Relaxed crystal structures

Hf2In3B2 (P-6m2), relaxed in r2SCAN:
{"group": "P-6m2", "cell": {"a": 3.183, "c": 14.443}, "sites": [["Hf", "2g", 0, 0, 0.1154], ["B", "1c", "1/3", "2/3", 0], ["B", "1e", "2/3", "1/3", 0], ["In", "2h", "1/3", "2/3", 0.291], ["In", "1f", "2/3", "1/3", 0.5]]}

Hf2BBi2 (R-3m), relaxed in r2SCAN:
{"group": "R-3m", "cell": {"a": 3.44, "c": 35.09}, "sites": [["B", "3a", 0, 0, 0], ["Hf", "6c", 0, 0, 0.3691], ["Bi", "6c", 0, 0, 0.2253]]}

Hf2Pb2B (R-3m), relaxed in r2SCAN:
{"group": "R-3m", "cell": {"a": 3.5, "c": 30.258}, "sites": [["B", "3a", 0, 0, 0], ["Hf", "6c", 0, 0, 0.3732], ["Pb", "6c", 0, 0, 0.211]]}

Hf3Cd2B4 (P-3m1), relaxed in r2SCAN:
{"group": "P-3m1", "cell": {"a": 3.153, "c": 14.346}, "sites": [["Hf", "1a", 0, 0, 0], ["Hf", "2c", 0, 0, 0.2384], ["B", "2d", "1/3", "2/3", 0.1211], ["B", "2d", "1/3", "2/3", 0.8781], ["Cd", "2d", "1/3", "2/3", 0.4135]]}

Hf3Cd4B4 (P-3m1), relaxed in r2SCAN:
{"group": "P-3m1", "cell": {"a": 3.155, "c": 19.233}, "sites": [["Hf", "1a", 0, 0, 0], ["Hf", "2c", 0, 0, 0.1777], ["B", "2d", "1/3", "2/3", 0.0902], ["B", "2d", "1/3", "2/3", 0.9091], ["Cd", "2d", "1/3", "2/3", 0.3081], ["Cd", "2d", "2/3", "1/3", 0.4358]]}

Hf3Hg2B4 (P-3m1), relaxed in r2SCAN:
{"group": "P-3m1", "cell": {"a": 3.178, "c": 14.06}, "sites": [["Hf", "1a", 0, 0, 0], ["Hf", "2c", 0, 0, 0.2414], ["B", "2d", "1/3", "2/3", 0.1229], ["B", "2d", "1/3", "2/3", 0.8759], ["Hg", "2d", "1/3", "2/3", 0.4121]]}

Hf3Hg4B4 (P-3m1), relaxed in r2SCAN:
{"group": "P-3m1", "cell": {"a": 3.193, "c": 19.075}, "sites": [["Hf", "1a", 0, 0, 0], ["Hf", "2c", 0, 0, 0.1773], ["B", "2d", "1/3", "2/3", 0.0906], ["B", "2d", "1/3", "2/3", 0.909], ["Hg", "2d", "1/3", "2/3", 0.3033], ["Hg", "2d", "2/3", "1/3", 0.4332]]}

Hf3Sn2B4 (P-6m2), relaxed in PBEsol:
{"group": "P-6m2", "cell": {"a": 3.171, "c": 14.47}, "sites": [["Hf", "1a", 0, 0, 0], ["Hf", "2g", 0, 0, 0.2339], ["B", "2h", "1/3", "2/3", 0.1187], ["B", "2i", "2/3", "1/3", 0.1193], ["Sn", "2h", "1/3", "2/3", 0.3992]]}

Hf3Pb2B4 (P-6m2), relaxed in PBEsol:
{"group": "P-6m2", "cell": {"a": 3.189, "c": 15.273}, "sites": [["Hf", "1a", 0, 0, 0], ["Hf", "2g", 0, 0, 0.2198], ["B", "2h", "1/3", "2/3", 0.1122], ["B", "2i", "2/3", "1/3", 0.1125], ["Pb", "2h", "1/3", "2/3", 0.3909]]}

Hf3AgB4Bi2 (P-6m2), relaxed in PBEsol:
{"group": "P-6m2", "cell": {"a": 3.19, "c": 17.912}, "sites": [["Hf", "1a", 0, 0, 0], ["Hf", "2g", 0, 0, 0.188], ["B", "2h", "1/3", "2/3", 0.0956], ["B", "2i", "2/3", "1/3", 0.096], ["Bi", "2h", "1/3", "2/3", 0.3313], ["Ag", "1d", "1/3", "2/3", 0.5]]}

Hf4PbB7 (P-6m2), relaxed in r2SCAN:
{"group": "P-6m2", "cell": {"a": 3.16, "c": 33.12}, "sites": [["Hf", "2g", 0, 0, 0.0524], ["Hf", "2g", 0, 0, 0.1568], ["Hf", "2g", 0, 0, 0.2619], ["Hf", "2g", 0, 0, 0.3646], ["B", "1c", "1/3", "2/3", 0], ["B", "1e", "2/3", "1/3", 0], ["B", "2h", "1/3", "2/3", 0.1046], ["B", "2i", "2/3", "1/3", 0.1046], ["B", "2h", "1/3", "2/3", 0.2093], ["B", "2i", "2/3", "1/3", 0.2093], ["B", "2h", "1/3", "2/3", 0.3141], ["B", "2i", "2/3", "1/3", 0.3143], ["Pb", "2h", "1/3", "2/3", 0.4459]]}

Hf3InB5 (P-6m2), relaxed in r2SCAN:
{"group": "P-6m2", "cell": {"a": 3.158, "c": 25.09}, "sites": [["Hf", "2g", 0, 0, 0.0688], ["Hf", "2g", 0, 0, 0.2075], ["Hf", "2g", 0, 0, 0.3436], ["B", "1c", "1/3", "2/3", 0], ["B", "1e", "2/3", "1/3", 0], ["B", "2h", "1/3", "2/3", 0.1382], ["B", "2i", "2/3", "1/3", 0.1382], ["B", "2h", "1/3", "2/3", 0.2765], ["B", "2i", "2/3", "1/3", 0.277], ["In", "2h", "1/3", "2/3", 0.4431]]}

Hf5Tl2B8 (P-6m2), relaxed in PBEsol:
{"group": "P-6m2", "cell": {"a": 3.158, "c": 21.522}, "sites": [["Hf", "1a", 0, 0, 0], ["Hf", "2g", 0, 0, 0.1595], ["Hf", "2g", 0, 0, 0.3165], ["B", "2h", "1/3", "2/3", 0.0797], ["B", "2i", "2/3", "1/3", 0.0797], ["B", "2h", "1/3", "2/3", 0.2393], ["B", "2i", "2/3", "1/3", 0.2396], ["Tl", "2h", "1/3", "2/3", 0.433]]}

Hf5In2B8 (P-6m2), relaxed in PBEsol:
{"group": "P-6m2", "cell": {"a": 3.148, "c": 21.434}, "sites": [["Hf", "1a", 0, 0, 0], ["Hf", "2g", 0, 0, 0.1604], ["Hf", "2g", 0, 0, 0.3185], ["B", "2h", "1/3", "2/3", 0.0802], ["B", "2i", "2/3", "1/3", 0.0802], ["B", "2h", "1/3", "2/3", 0.2406], ["B", "2i", "2/3", "1/3", 0.241], ["In", "2h", "1/3", "2/3", 0.4341]]}

Hf5In2B8 (P-6m2), relaxed in r2SCAN:
{"group": "P-6m2", "cell": {"a": 3.158, "c": 43.636}, "sites": [["In", "1c", "1/3", "2/3", 0], ["Hf", "2g", 0, 0, 0.0575], ["Hf", "2g", 0, 0, 0.1355], ["Hf", "2g", 0, 0, 0.215], ["Hf", "2g", 0, 0, 0.2944], ["Hf", "2g", 0, 0, 0.3726], ["B", "2h", "1/3", "2/3", 0.0958], ["B", "2i", "2/3", "1/3", 0.0955], ["B", "2h", "1/3", "2/3", 0.1753], ["B", "2i", "2/3", "1/3", 0.1753], ["B", "2h", "1/3", "2/3", 0.2546], ["B", "2i", "2/3", "1/3", 0.2547], ["B", "2h", "1/3", "2/3", 0.3342], ["B", "2i", "2/3", "1/3", 0.3344], ["In", "2h", "1/3", "2/3", 0.4306], ["In", "1d", "1/3", "2/3", 0.5]]}

Hf5In2B8 (C2/m), relaxed in r2SCAN:
{"group": "C2/m", "cell": {"a": 5.484, "b": 3.151, "c": 21.486, "beta": 92.96}, "sites": [["Hf", "2a", 0, 0, 0], ["Hf", "4i", 0.0328, 0, 0.1618], ["Hf", "4i", 0.0651, 0, 0.3214], ["B", "4i", 0.3497, 0, 0.081], ["B", "4i", 0.6832, 0, 0.081], ["B", "4i", 0.3825, 0, 0.2431], ["B", "4i", 0.716, 0, 0.2427], ["In", "4i", 0.7524, 0, 0.4374]]}

Hf5In2B8 (R-3m), relaxed in r2SCAN:
{"group": "R-3m", "cell": {"a": 3.162, "c": 64.747}, "sites": [["Hf", "3a", 0, 0, 0], ["Hf", "6c", 0, 0, 0.0536], ["Hf", "6c", 0, 0, 0.1063], ["B", "6c", 0, 0, 0.3601], ["B", "6c", 0, 0, 0.3065], ["B", "6c", 0, 0, 0.4137], ["B", "6c", 0, 0, 0.2528], ["In", "6c", 0, 0, 0.4781]]}
